Relaxed point defects in HfO2Se4W2 (P-3m1)

Each is one defect in a periodic cell, named by the atoms that it adds and removes. Nearby atoms may have rearranged, and its site needn't be the most stable one. Unless it was free, the lattice is the bulk crystal's, which may come from another functional.

One Hf vacancy (Hf8O18Se36W18, charge -4), relaxed in r2SCAN+rVV10:
80
Lattice="9.8194 0 0 4.9097 8.5039 0 0 0 17.7529" pbc="T T T"
Hf 6.632 0.004 0.002
Hf 6.497 5.748 -0.001
Hf 13.131 5.749 0.001
Hf 4.905 2.837 0.051
O 8.221 4.751 0.884
O 11.411 4.75 0.886
O 9.816 7.513 0.887
O 3.252 1.881 1.055
O 6.557 1.882 1.058
O 9.815 2.202 1.069
O 4.906 4.744 1.058
O 6.81 7.407 1.068
O 12.829 7.411 1.068
Se 1.628 0.939 3.727
Se 4.906 0.937 3.743
Se 8.184 0.938 3.727
Se 3.264 3.781 3.743
Se 6.546 3.779 3.743
Se 9.815 3.781 3.739
Se 4.905 6.618 3.727
Se 8.182 6.609 3.74
Se 11.448 6.609 3.74
W 3.26 1.881 5.42
W 6.543 1.88 5.421
W 9.809 1.882 5.419
W 4.901 4.723 5.42
W 8.179 4.72 5.429
W 11.443 4.719 5.43
W 9.811 7.548 5.43
W 6.537 7.551 5.419
W 13.083 7.55 5.419
Se 1.632 0.943 7.093
Se 4.907 0.946 7.094
Se 8.182 0.941 7.094
Se 3.272 3.779 7.094
Se 6.542 3.777 7.092
Se 9.815 3.775 7.101
Se 4.907 6.615 7.095
Se 8.178 6.613 7.1
Se 11.456 6.614 7.102
Se 3.272 1.888 10.648
Se 6.55 1.888 10.649
Se 4.911 4.728 10.649
Se 9.82 1.888 10.654
Se 8.184 4.725 10.656
Se 11.456 4.725 10.655
Se 6.546 7.56 10.655
Se 9.82 7.557 10.655
Se 13.096 7.56 10.656
W 1.644 0.952 12.33
W 4.916 0.954 12.32
W 8.19 0.952 12.33
W 3.283 3.783 12.32
W 6.547 3.782 12.32
W 9.825 3.78 12.329
W 4.918 6.621 12.33
W 8.184 6.623 12.329
W 11.467 6.622 12.329
Se 3.278 1.893 14.009
Se 6.543 1.893 14.01
Se 9.821 1.885 14.023
Se 4.911 4.721 14.01
Se 8.18 4.722 14.008
Se 11.463 4.722 14.008
Se 6.543 7.564 14.023
Se 9.821 7.565 14.008
Se 13.099 7.563 14.023
O 1.893 1.097 16.683
O 7.913 1.101 16.682
O 9.817 3.763 16.692
O 4.905 6.305 16.682
O 8.165 6.625 16.693
O 11.47 6.627 16.696
O 4.907 0.995 16.864
O 3.311 3.757 16.865
O 6.5 3.757 16.866
Hf 3.18 0.003 17.75
Hf 11.407 2.76 17.749
Hf 9.815 5.674 17.699
Hf 8.224 2.761 17.751

One W vacancy (Hf9O18Se36W17, charge -4), relaxed in r2SCAN+rVV10:
80
Lattice="9.8194 0 0 4.9097 8.5039 0 0 0 17.7529" pbc="T T T"
Hf 4.86 2.823 0.032
Hf 8.127 2.821 0.018
Hf 6.503 5.665 0.043
Hf 13.043 5.659 0.019
Hf 11.425 2.833 0.086
Hf 11.376 8.479 0.09
Hf 14.673 8.485 0.071
Hf 9.769 5.638 0.482
Hf 3.19 0.011 0.629
O 6.515 1.913 0.946
O 9.73 1.876 0.927
O 4.853 4.716 0.931
O 8.026 4.622 1.027
O 11.543 4.681 1.046
O 13.062 7.528 0.961
O 3.258 2.052 1.078
O 6.344 7.465 1.074
O 9.885 7.584 1.225
Se 1.834 0.854 3.638
Se 5.019 0.956 3.826
Se 3.339 3.797 3.84
Se 9.871 3.91 3.75
Se 8.267 6.625 3.782
Se 6.646 3.747 3.904
Se 4.938 6.632 3.87
Se 11.534 6.664 3.865
Se 8.417 1.051 4.157
W 3.357 1.872 5.451
W 4.969 4.724 5.53
W 8.252 4.845 5.512
W 11.512 4.753 5.477
W 6.664 7.508 5.461
W 9.84 7.576 5.511
W 6.561 1.84 5.586
W 13.123 7.548 5.584
Se 1.562 0.99 6.932
Se 3.289 3.754 7.149
Se 9.829 3.779 7.077
Se 4.892 0.945 7.217
Se 6.641 3.782 7.18
Se 4.991 6.634 7.182
Se 11.47 6.588 7.196
Se 8.228 6.665 7.22
Se 8.127 0.888 7.368
Se 3.26 1.874 10.4
Se 6.55 1.881 10.414
Se 9.816 1.887 10.434
Se 4.907 4.722 10.422
Se 8.18 4.721 10.408
Se 11.456 4.714 10.409
Se 6.549 7.553 10.408
Se 9.818 7.556 10.421
Se 13.087 7.554 10.411
W 1.654 0.924 12.102
W 8.173 0.925 12.101
W 4.901 0.963 12.098
W 3.265 3.753 12.098
W 6.56 3.773 12.102
W 9.818 3.804 12.101
W 4.911 6.631 12.103
W 8.177 6.601 12.099
W 11.469 6.6 12.1
Se 3.264 1.879 13.791
Se 6.542 1.88 13.779
Se 9.816 1.886 13.77
Se 4.899 4.718 13.762
Se 8.176 4.722 13.789
Se 11.46 4.714 13.782
Se 6.552 7.546 13.79
Se 13.082 7.549 13.784
Se 9.815 7.555 13.774
O 3.213 3.758 16.822
O 6.491 3.78 16.814
O 4.872 6.61 16.823
O 8.106 0.903 16.854
O 9.797 3.868 17.012
O 11.313 6.574 17.007
O 1.697 0.885 17.093
O 4.764 0.866 17.07
O 8.209 6.678 17.233

One W vacancy (Hf9O18Se36W17, charge -3, atomic moments summing to 0.8 μB), relaxed in r2SCAN+rVV10:
80
Lattice="9.8194 0 0 4.9097 8.5039 0 0 0 17.7529" pbc="T T T"
Hf 4.756 2.909 0.005
Hf 12.944 5.748 0.036
Hf 6.398 5.753 0.001
Hf 6.38 0.077 0.11
Hf 9.664 0.067 0.103
Hf 11.314 2.922 0.09
Hf 9.664 5.763 0.11
Hf 3.093 0.096 0.62
O 6.426 2.01 0.934
O 9.626 1.994 0.938
O 4.76 4.803 0.916
O 8.007 4.755 0.928
O 11.34 4.815 0.974
O 12.944 7.603 0.984
O 3.156 2.132 1.068
O 6.271 7.521 1.066
O 9.761 7.585 1.132
Se 2.01 0.704 3.54
Se 8.403 6.415 3.817
Se 5.161 0.85 3.854
Se 3.367 3.73 3.873
Se 6.685 3.694 3.911
Se 11.594 6.524 3.873
Se 5.003 6.571 3.888
Se 9.95 3.594 4.01
Se 8.465 0.936 4.109
W 3.448 1.76 5.418
W 6.805 7.421 5.423
W 5.023 4.65 5.544
W 9.953 7.447 5.532
W 6.655 1.835 5.612
W 8.266 4.667 5.607
W 11.528 4.669 5.559
W 13.145 7.495 5.576
Se 1.606 0.92 6.812
Se 5.067 6.611 7.146
Se 4.978 0.855 7.197
Se 3.35 3.645 7.153
Se 11.559 6.53 7.246
Se 8.3 6.582 7.233
Se 8.225 0.847 7.348
Se 6.629 3.727 7.258
Se 9.908 3.764 7.297
Se 3.294 1.879 10.434
Se 6.577 1.879 10.43
Se 9.849 1.884 10.445
Se 4.935 4.722 10.443
Se 8.216 4.72 10.431
Se 11.482 4.714 10.434
Se 6.574 7.557 10.441
Se 9.851 7.553 10.44
Se 13.119 7.557 10.435
W 1.673 0.94 12.125
W 8.208 0.941 12.118
W 4.941 0.951 12.115
W 3.299 3.772 12.119
W 6.585 3.775 12.117
W 9.85 3.787 12.119
W 4.938 6.622 12.122
W 8.213 6.61 12.118
W 11.492 6.608 12.119
Se 3.302 1.884 13.8
Se 6.567 1.886 13.793
Se 9.845 1.885 13.796
Se 4.934 4.719 13.782
Se 8.207 4.723 13.794
Se 11.483 4.718 13.797
Se 6.575 7.551 13.801
Se 9.844 7.556 13.79
Se 13.114 7.556 13.795
O 3.108 3.85 16.832
O 6.387 3.86 16.796
O 4.756 6.714 16.833
O 8.025 0.975 16.87
O 9.706 3.888 16.868
O 11.278 6.71 16.887
O 1.576 0.969 17.108
O 4.677 0.956 17.07
O 8.052 6.798 17.069
Hf 8.035 2.912 17.747

One interstitial O atom (Hf9O19Se36W18, charge -2), loosely relaxed in r2SCAN+rVV10:
82
Lattice="9.8194 0 0 4.9097 8.5039 0 0 0 17.7529" pbc="T T T"
Hf 9.817 0.002 0.491
O 3.303 1.91 0.816
O 6.509 1.911 0.817
O 4.906 4.686 0.818
O 8.2 4.737 0.797
O 11.433 4.737 0.796
O 9.817 7.538 0.796
O 9.818 2.148 0.881
O 6.768 7.434 0.88
O 12.865 7.432 0.878
O 14.721 8.498 2.336
Se 9.819 3.775 3.95
Se 8.183 6.61 3.948
Se 11.455 6.61 3.949
Se 1.661 0.954 3.963
Se 4.912 0.952 3.971
Se 8.162 0.951 3.964
Se 3.281 3.773 3.971
Se 6.538 3.771 3.972
Se 4.907 6.589 3.963
W 9.816 1.873 5.619
W 8.177 4.715 5.629
W 11.448 4.714 5.628
W 6.534 7.555 5.619
W 9.811 7.55 5.628
W 13.091 7.553 5.62
W 3.275 1.886 5.665
W 6.535 1.888 5.666
W 4.905 4.707 5.665
Se 1.63 0.937 7.306
Se 4.911 0.927 7.325
Se 8.191 0.937 7.304
Se 3.26 3.785 7.326
Se 6.56 3.785 7.326
Se 9.819 3.774 7.296
Se 4.91 6.618 7.303
Se 8.182 6.611 7.295
Se 11.454 6.609 7.295
Se 3.274 1.89 10.529
Se 6.549 1.89 10.527
Se 9.822 1.889 10.526
Se 4.912 4.725 10.528
Se 8.186 4.726 10.528
Se 11.457 4.725 10.529
Se 6.548 7.56 10.527
Se 9.821 7.559 10.528
Se 13.095 7.56 10.525
W 1.641 0.948 12.199
W 4.917 0.949 12.198
W 8.192 0.948 12.198
W 3.28 3.785 12.198
W 6.555 3.785 12.197
W 9.827 3.782 12.198
W 4.917 6.622 12.198
W 8.188 6.62 12.199
W 11.465 6.621 12.199
Se 3.274 1.889 13.868
Se 6.55 1.889 13.869
Se 9.821 1.887 13.875
Se 4.912 4.726 13.868
Se 8.186 4.725 13.866
Se 11.457 4.725 13.866
Se 6.546 7.561 13.875
Se 9.821 7.558 13.866
Se 13.096 7.561 13.875
O 9.817 3.798 16.626
O 8.195 6.606 16.626
O 11.438 6.607 16.625
O 4.907 0.942 16.67
O 3.266 3.785 16.672
O 6.548 3.785 16.674
O 1.585 0.92 16.884
O 8.23 0.92 16.888
O 4.908 6.672 16.89
Hf 4.907 2.839 17.633
Hf 8.192 2.835 17.633
Hf 11.44 2.835 17.629
Hf 6.55 5.684 17.632
Hf 9.817 5.673 17.599
Hf 13.084 5.683 17.632
Hf 8.173 8.5 17.63
Hf 11.46 8.498 17.629

One interstitial O atom (Hf9O19Se36W18, charge -1, atomic moments summing to 0.8 μB), relaxed in r2SCAN+rVV10:
82
Lattice="9.8194 0 0 4.9097 8.5039 0 0 0 17.7529" pbc="T T T"
Hf 4.89 8.262 0.474
O 4.891 4.476 0.83
O 8.17 4.525 0.84
O 11.419 4.522 0.848
O 9.793 7.323 0.833
O 3.287 1.677 0.851
O 6.487 1.682 0.857
O 6.718 7.219 0.906
O 12.88 7.223 0.921
O 9.796 1.853 0.969
O 4.901 8.228 2.448
Se 4.909 6.913 3.83
Se 1.677 1.181 3.941
Se 4.916 1.151 3.936
Se 8.153 1.184 3.941
Se 3.295 3.988 3.937
Se 6.539 3.987 3.929
Se 9.824 3.979 3.922
Se 8.195 6.809 3.91
Se 11.455 6.808 3.912
W 3.284 2.095 5.62
W 6.534 2.098 5.622
W 9.82 2.083 5.593
W 4.918 4.9 5.639
W 8.174 4.921 5.59
W 11.459 4.919 5.591
W 9.82 7.749 5.591
W 6.541 7.762 5.569
W 13.096 7.763 5.569
Se 4.916 6.825 7.245
Se 1.639 1.136 7.264
Se 4.916 1.129 7.285
Se 8.192 1.137 7.264
Se 3.27 3.984 7.291
Se 6.563 3.982 7.297
Se 9.823 3.979 7.261
Se 8.185 6.812 7.253
Se 11.464 6.81 7.254
Se 3.287 1.918 10.521
Se 6.562 1.919 10.523
Se 9.835 1.917 10.519
Se 4.926 4.757 10.526
Se 8.197 4.753 10.521
Se 11.473 4.752 10.521
Se 6.562 7.589 10.522
Se 9.837 7.585 10.519
Se 13.109 7.587 10.521
W 1.656 0.976 12.192
W 4.931 0.973 12.191
W 8.206 0.975 12.192
W 3.294 3.81 12.194
W 6.568 3.811 12.195
W 9.841 3.808 12.191
W 8.203 6.646 12.193
W 11.48 6.645 12.193
W 4.931 6.65 12.198
Se 3.288 1.911 13.861
Se 6.562 1.911 13.862
Se 9.836 1.912 13.866
Se 8.2 4.748 13.861
Se 11.47 4.746 13.861
Se 4.925 4.752 13.866
Se 6.564 7.589 13.87
Se 9.837 7.582 13.861
Se 13.107 7.587 13.871
O 4.892 0.72 16.711
O 6.545 3.55 16.721
O 3.229 3.556 16.728
O 9.798 3.553 16.718
O 8.179 6.388 16.67
O 11.422 6.39 16.682
O 1.538 0.69 16.94
O 8.234 0.688 16.945
O 4.884 6.487 16.929
Hf 9.796 5.449 17.647
Hf 6.535 5.454 17.64
Hf 1.601 2.607 17.7
Hf 4.887 2.612 17.661
Hf 8.172 2.606 17.697
Hf 3.239 5.454 17.657
Hf 8.156 8.274 17.653
Hf 11.439 8.274 17.664

One interstitial Se atom (Hf9O18Se37W18, charge -2), loosely relaxed in r2SCAN+rVV10:
82
Lattice="9.8194 0 0 4.9097 8.5039 0 0 0 17.7529" pbc="T T T"
O 6.53 2.011 0.426
O 4.967 4.703 0.438
O 8.082 4.695 0.425
O 3.509 2.065 0.538
O 9.534 2.064 0.508
O 6.522 7.29 0.542
O 11.433 4.775 0.741
O 9.822 7.567 0.749
O 13.048 7.569 0.745
Se 1.592 1.002 1.934
Se 4.914 0.932 4.189
Se 8.216 0.933 4.191
Se 3.294 3.738 4.19
Se 9.837 3.73 4.193
Se 6.565 3.757 4.176
Se 4.946 6.599 4.194
Se 8.18 6.597 4.195
Se 11.472 6.591 4.177
Se 1.658 0.906 4.476
W 3.312 1.876 5.946
W 6.557 1.864 5.857
W 9.814 1.874 5.946
W 4.922 4.695 5.859
W 8.201 4.695 5.859
W 11.469 4.688 5.854
W 9.825 7.534 5.854
W 13.107 7.532 5.853
W 6.564 7.497 5.957
Se 4.957 0.908 7.549
Se 8.172 0.908 7.546
Se 3.294 3.785 7.55
Se 6.564 3.755 7.515
Se 9.837 3.782 7.55
Se 11.472 6.59 7.506
Se 1.659 0.922 7.624
Se 4.898 6.572 7.551
Se 8.229 6.57 7.554
Se 3.278 1.887 10.542
Se 6.553 1.885 10.537
Se 9.83 1.887 10.54
Se 4.913 4.722 10.537
Se 8.191 4.726 10.537
Se 11.459 4.726 10.532
Se 6.553 7.561 10.539
Se 9.824 7.557 10.534
Se 13.095 7.556 10.531
W 1.647 0.947 12.207
W 4.918 0.94 12.197
W 8.199 0.941 12.196
W 3.274 3.784 12.195
W 6.558 3.783 12.192
W 9.839 3.782 12.196
W 4.916 6.624 12.194
W 8.197 6.625 12.198
W 11.465 6.617 12.196
Se 6.553 1.882 13.844
Se 4.906 4.729 13.841
Se 8.197 4.728 13.844
Se 3.281 1.891 13.87
Se 9.825 1.889 13.872
Se 11.46 4.728 13.869
Se 6.551 7.556 13.872
Se 9.827 7.556 13.87
Se 13.095 7.555 13.867
O 6.513 3.809 16.19
O 4.881 0.849 16.503
O 8.162 0.845 16.49
O 3.148 3.86 16.494
O 9.906 3.867 16.484
O 4.791 6.702 16.5
O 8.26 6.706 16.503
O 1.622 0.964 16.641
O 11.435 6.64 16.563
Hf 8.154 2.868 17.126
Hf 4.896 2.864 17.154
Hf 6.527 5.687 17.158
Hf 6.523 0.039 17.491
Hf 9.79 5.694 17.483
Hf 13.082 5.689 17.494
Hf 3.217 0.047 17.726
Hf 9.823 0.043 17.708
Hf 11.434 2.829 17.695

One interstitial Se atom (Hf9O18Se37W18, charge -1, atomic moments summing to 0.8 μB), loosely relaxed in r2SCAN+rVV10:
82
Lattice="9.8194 0 0 4.9097 8.5039 0 0 0 17.7529" pbc="T T T"
O 6.528 2.008 0.47
O 9.573 2.048 0.535
O 4.96 4.708 0.478
O 8.085 4.701 0.468
O 3.471 2.055 0.569
O 6.516 7.327 0.574
O 11.432 4.781 0.776
O 9.823 7.569 0.791
O 13.043 7.57 0.782
Se 1.566 1.026 2.097
Se 4.921 0.927 4.145
Se 8.214 0.93 4.148
Se 3.299 3.738 4.146
Se 9.836 3.735 4.15
Se 6.569 3.756 4.142
Se 4.94 6.589 4.148
Se 8.19 6.586 4.147
Se 11.474 6.587 4.14
Se 1.658 0.902 4.459
W 6.56 1.853 5.818
W 4.915 4.696 5.819
W 8.212 4.699 5.821
W 11.471 4.676 5.815
W 9.821 7.534 5.813
W 13.113 7.533 5.813
W 3.341 1.888 5.897
W 9.785 1.89 5.901
W 6.565 7.457 5.904
Se 1.658 0.914 7.546
Se 4.961 0.906 7.514
Se 8.173 0.903 7.515
Se 3.297 3.783 7.517
Se 6.569 3.756 7.475
Se 9.838 3.784 7.52
Se 4.899 6.57 7.515
Se 8.233 6.568 7.519
Se 11.472 6.586 7.462
Se 3.278 1.885 10.536
Se 6.554 1.886 10.532
Se 9.831 1.887 10.534
Se 4.917 4.72 10.53
Se 8.191 4.724 10.532
Se 11.461 4.724 10.526
Se 6.553 7.561 10.535
Se 9.826 7.557 10.528
Se 13.098 7.555 10.524
W 1.648 0.947 12.203
W 4.919 0.941 12.194
W 8.199 0.941 12.191
W 3.277 3.783 12.191
W 6.559 3.782 12.191
W 9.839 3.783 12.192
W 4.917 6.621 12.19
W 8.198 6.623 12.194
W 11.467 6.617 12.19
Se 6.554 1.88 13.843
Se 4.908 4.727 13.841
Se 8.197 4.727 13.844
Se 3.282 1.891 13.866
Se 9.824 1.889 13.866
Se 11.461 4.728 13.862
Se 6.551 7.554 13.866
Se 9.829 7.555 13.864
Se 13.096 7.555 13.86
O 6.515 3.809 16.249
O 8.165 0.844 16.533
O 3.142 3.862 16.531
O 9.908 3.869 16.525
O 4.787 6.71 16.539
O 8.258 6.718 16.55
O 4.871 0.848 16.55
O 11.432 6.643 16.601
O 1.622 0.966 16.756
Hf 4.894 2.866 17.207
Hf 8.152 2.87 17.182
Hf 6.525 5.691 17.209
Hf 6.52 0.037 17.523
Hf 9.79 5.699 17.515
Hf 13.077 5.695 17.522
Hf 3.242 0.033 17.742
Hf 9.792 0.025 17.711
Hf 11.434 2.87 17.693

One interstitial Hf atom (Hf10O18Se36W18, charge +4), loosely relaxed in r2SCAN+rVV10:
82
Lattice="9.8194 0 0 4.9097 8.5039 0 0 0 17.7529" pbc="T T T"
Hf 1.637 2.833 0.028
Hf 8.18 2.833 0.026
Hf 3.271 5.663 0.015
Hf 6.545 5.661 0.018
Hf 8.181 8.499 0.031
Hf 11.452 8.499 0.022
Hf 4.908 2.829 0.159
O 8.213 4.74 0.874
O 11.422 4.74 0.872
O 9.818 7.514 0.876
O 3.192 1.842 0.971
O 6.625 1.84 0.967
O 4.908 4.816 0.962
O 9.819 1.831 1.078
O 6.502 7.582 1.079
O 13.128 7.577 1.081
Hf 14.721 8.494 1.87
Se 4.909 0.941 3.926
Se 8.181 0.947 3.948
Se 3.268 3.78 3.924
Se 6.546 3.78 3.918
Se 9.817 3.79 3.935
Se 4.909 6.609 3.947
Se 8.189 6.608 3.934
Se 11.446 6.609 3.936
Se 1.635 0.945 3.953
W 3.28 1.893 5.599
W 6.524 1.893 5.599
W 9.809 1.902 5.619
W 4.901 4.699 5.6
W 8.17 4.717 5.602
W 11.452 4.717 5.603
W 6.551 7.543 5.618
W 13.072 7.544 5.617
W 9.812 7.558 5.603
Se 1.643 0.949 7.274
Se 8.172 0.947 7.275
Se 4.908 0.952 7.275
Se 3.277 3.776 7.276
Se 6.537 3.775 7.275
Se 9.816 3.784 7.282
Se 4.906 6.603 7.276
Se 8.184 6.61 7.282
Se 11.452 6.612 7.28
Se 3.278 1.895 10.521
Se 6.546 1.898 10.519
Se 9.824 1.903 10.528
Se 4.914 4.722 10.52
Se 8.194 4.733 10.527
Se 11.45 4.731 10.527
Se 6.558 7.56 10.528
Se 9.82 7.554 10.526
Se 13.087 7.558 10.53
W 4.919 0.949 12.196
W 1.658 0.961 12.186
W 8.178 0.965 12.183
W 3.278 3.791 12.198
W 6.561 3.791 12.198
W 9.829 3.805 12.203
W 4.921 6.605 12.182
W 8.207 6.614 12.203
W 11.448 6.614 12.202
Se 13.095 7.562 13.846
Se 3.284 1.898 13.864
Se 6.54 1.899 13.865
Se 9.821 1.895 13.856
Se 4.913 4.716 13.865
Se 8.184 4.727 13.884
Se 11.461 4.727 13.878
Se 6.55 7.559 13.854
Se 9.823 7.566 13.875
Hf 0.003 0.003 15.934
O 1.6 0.92 16.722
O 8.223 0.914 16.725
O 4.905 6.663 16.721
O 9.818 3.68 16.842
O 8.101 6.659 16.84
O 11.533 6.658 16.836
O 4.907 0.979 16.939
O 3.305 3.756 16.934
O 6.512 3.756 16.932
Hf 9.817 5.666 17.667

One interstitial Hf atom (Hf10O18Se36W18, charge +3, atomic moments summing to 0.8 μB), relaxed in r2SCAN+rVV10:
82
Lattice="9.8194 0 0 4.9097 8.5039 0 0 0 17.7529" pbc="T T T"
Hf 1.641 2.842 0.03
Hf 8.177 2.842 0.027
Hf 3.267 5.658 0.02
Hf 6.55 5.657 0.023
Hf 8.192 8.501 0.03
Hf 11.445 8.501 0.023
Hf 4.909 2.832 0.15
O 8.217 4.742 0.879
O 11.419 4.743 0.88
O 9.819 7.514 0.882
O 3.203 1.848 0.979
O 6.615 1.846 0.976
O 4.908 4.805 0.974
O 9.819 1.912 1.076
O 6.568 7.545 1.076
O 13.066 7.542 1.074
Hf 14.724 8.498 1.685
Se 1.627 0.94 3.915
Se 4.909 0.94 3.9
Se 8.19 0.94 3.909
Se 3.269 3.78 3.899
Se 6.548 3.78 3.893
Se 9.817 3.79 3.91
Se 4.909 6.624 3.908
Se 8.19 6.608 3.911
Se 11.444 6.608 3.911
W 3.277 1.89 5.567
W 6.529 1.889 5.567
W 9.811 1.898 5.585
W 4.902 4.708 5.566
W 8.171 4.716 5.579
W 11.452 4.717 5.58
W 6.549 7.546 5.585
W 13.075 7.547 5.583
W 9.813 7.556 5.58
Se 1.641 0.948 7.242
Se 8.175 0.947 7.242
Se 4.91 0.954 7.246
Se 3.281 3.775 7.245
Se 6.536 3.774 7.245
Se 4.908 6.607 7.243
Se 9.817 3.782 7.257
Se 8.183 6.611 7.257
Se 11.454 6.612 7.257
Se 3.276 1.893 10.546
Se 6.545 1.894 10.545
Se 4.913 4.722 10.545
Se 9.822 1.898 10.559
Se 8.193 4.731 10.556
Se 11.448 4.73 10.554
Se 6.555 7.559 10.559
Se 9.82 7.551 10.554
Se 13.088 7.557 10.56
W 4.917 0.948 12.221
W 1.653 0.958 12.219
W 8.18 0.96 12.217
W 3.277 3.789 12.221
W 6.558 3.789 12.222
W 9.827 3.797 12.234
W 4.918 6.608 12.216
W 8.2 6.616 12.234
W 11.451 6.614 12.234
Se 3.284 1.898 13.889
Se 6.537 1.898 13.89
Se 9.82 1.881 13.894
Se 4.912 4.714 13.89
Se 8.182 4.724 13.908
Se 11.46 4.724 13.903
Se 6.539 7.565 13.893
Se 9.821 7.563 13.903
Se 13.101 7.565 13.886
Hf 0.003 0.002 16.12
O 1.662 0.958 16.731
O 8.158 0.955 16.729
O 4.908 6.587 16.728
O 9.819 3.694 16.831
O 8.112 6.654 16.83
O 11.524 6.653 16.827
O 4.909 0.985 16.927
O 3.308 3.756 16.926
O 6.51 3.757 16.927
Hf 9.818 5.667 17.664

One interstitial W atom (Hf9O18Se36W19, charge +2, atomic moments summing to 1.9 μB), loosely relaxed in r2SCAN+rVV10:
82
Lattice="9.8194 0 0 4.9097 8.5039 0 0 0 17.7529" pbc="T T T"
Hf 6.525 0.014 0.004
Hf 8.16 2.851 0.005
Hf 3.273 5.647 0.002
Hf 6.547 5.646 0.006
Hf 9.82 5.673 0.034
Hf 4.91 2.838 0.149
O 9.83 1.808 0.903
O 8.179 4.724 0.944
O 11.458 4.722 0.939
O 6.481 7.608 0.906
O 9.818 7.563 0.941
O 13.152 7.595 0.919
O 3.234 1.869 0.987
O 6.584 1.87 0.994
O 4.91 4.769 0.994
W 14.725 8.501 2.03
Se 1.614 0.93 3.909
Se 4.908 0.94 3.873
Se 8.199 0.929 3.904
Se 3.269 3.779 3.872
Se 6.546 3.779 3.866
Se 9.814 3.779 3.889
Se 4.905 6.635 3.902
Se 8.18 6.608 3.89
Se 11.45 6.609 3.89
W 3.279 1.89 5.544
W 6.525 1.891 5.545
W 4.902 4.701 5.545
W 9.809 1.898 5.587
W 8.168 4.713 5.556
W 11.449 4.714 5.556
W 6.55 7.541 5.587
W 13.07 7.543 5.585
W 9.809 7.553 5.556
Se 1.647 0.95 7.237
Se 8.165 0.949 7.239
Se 4.908 0.952 7.226
Se 3.28 3.773 7.226
Se 6.533 3.771 7.228
Se 9.816 3.789 7.243
Se 4.905 6.595 7.239
Se 8.19 6.603 7.244
Se 11.441 6.604 7.245
Se 3.275 1.89 10.525
Se 6.547 1.89 10.524
Se 9.821 1.891 10.527
Se 4.911 4.722 10.524
Se 8.187 4.726 10.531
Se 11.455 4.725 10.532
Se 6.549 7.558 10.527
Se 9.82 7.556 10.531
Se 13.092 7.558 10.527
W 4.917 0.949 12.196
W 1.645 0.951 12.196
W 8.188 0.952 12.196
W 3.28 3.784 12.197
W 6.554 3.785 12.196
W 9.827 3.786 12.203
W 4.917 6.616 12.195
W 8.191 6.619 12.204
W 11.462 6.619 12.204
Se 3.278 1.891 13.864
Se 6.544 1.893 13.864
Se 9.82 1.884 13.866
Se 4.911 4.72 13.864
Se 8.182 4.723 13.873
Se 11.459 4.723 13.873
Se 6.542 7.562 13.866
Se 9.82 7.561 13.873
Se 13.099 7.562 13.864
O 1.734 1.001 16.729
O 8.093 0.999 16.746
O 4.911 6.512 16.746
O 4.915 0.987 16.899
O 3.312 3.764 16.898
O 6.515 3.763 16.903
O 9.817 3.757 16.882
O 8.162 6.626 16.882
O 11.477 6.628 16.881
Hf 0.005 0.006 17.136
Hf 3.297 0.017 17.744
Hf 1.661 2.851 17.745

One interstitial W atom (Hf9O18Se36W19, charge +1, atomic moments summing to 1 μB), loosely relaxed in r2SCAN+rVV10:
82
Lattice="9.8194 0 0 4.9097 8.5039 0 0 0 17.7529" pbc="T T T"
Hf 6.532 0.012 0.013
Hf 8.173 2.849 0.031
Hf 3.274 5.654 0.016
Hf 6.552 5.656 0.036
Hf 9.824 5.674 0.047
Hf 4.912 2.838 0.127
O 9.859 1.856 0.928
O 11.46 4.719 0.937
O 6.543 7.613 0.929
O 9.817 7.567 0.937
O 13.098 7.566 0.929
O 3.241 1.872 0.969
O 6.575 1.875 0.999
O 8.189 4.728 0.966
O 4.91 4.758 1.001
W 4.909 8.501 2.044
Se 1.576 0.915 3.901
Se 4.899 0.932 3.865
Se 8.219 0.947 3.9
Se 3.258 3.773 3.865
Se 6.542 3.775 3.866
Se 9.811 3.779 3.883
Se 4.925 6.637 3.9
Se 8.178 6.605 3.884
Se 11.449 6.61 3.881
W 3.26 1.876 5.53
W 6.519 1.88 5.538
W 4.892 4.699 5.538
W 9.804 1.918 5.608
W 8.17 4.713 5.556
W 11.442 4.715 5.551
W 6.559 7.529 5.603
W 9.807 7.548 5.552
W 13.073 7.544 5.575
Se 1.641 0.945 7.243
Se 4.898 0.949 7.214
Se 8.155 0.942 7.235
Se 3.273 3.763 7.213
Se 6.526 3.765 7.218
Se 4.894 6.589 7.234
Se 8.196 6.598 7.249
Se 11.445 6.606 7.235
Se 9.814 3.801 7.253
Se 3.276 1.89 10.524
Se 6.547 1.891 10.524
Se 9.82 1.891 10.525
Se 4.912 4.722 10.523
Se 8.186 4.726 10.528
Se 11.457 4.726 10.529
Se 6.548 7.559 10.525
Se 9.821 7.557 10.528
Se 13.093 7.559 10.526
W 4.918 0.95 12.195
W 1.645 0.951 12.194
W 8.188 0.952 12.195
W 3.281 3.785 12.195
W 6.554 3.785 12.196
W 9.827 3.786 12.199
W 4.917 6.616 12.195
W 8.191 6.619 12.2
W 11.462 6.619 12.201
Se 3.277 1.891 13.862
Se 6.544 1.892 13.864
Se 9.821 1.887 13.863
Se 4.912 4.721 13.864
Se 8.183 4.723 13.87
Se 11.458 4.723 13.869
Se 6.545 7.561 13.862
Se 9.82 7.56 13.869
Se 13.097 7.561 13.863
O 1.737 1.004 16.717
O 8.096 1.008 16.764
O 4.92 6.51 16.768
O 4.925 0.989 16.879
O 3.318 3.773 16.88
O 6.53 3.773 16.906
O 9.809 3.77 16.868
O 8.168 6.612 16.868
O 11.469 6.622 16.866
Hf 0.004 0.004 17.223
Hf 3.293 0.015 17.724
Hf 1.657 2.846 17.726
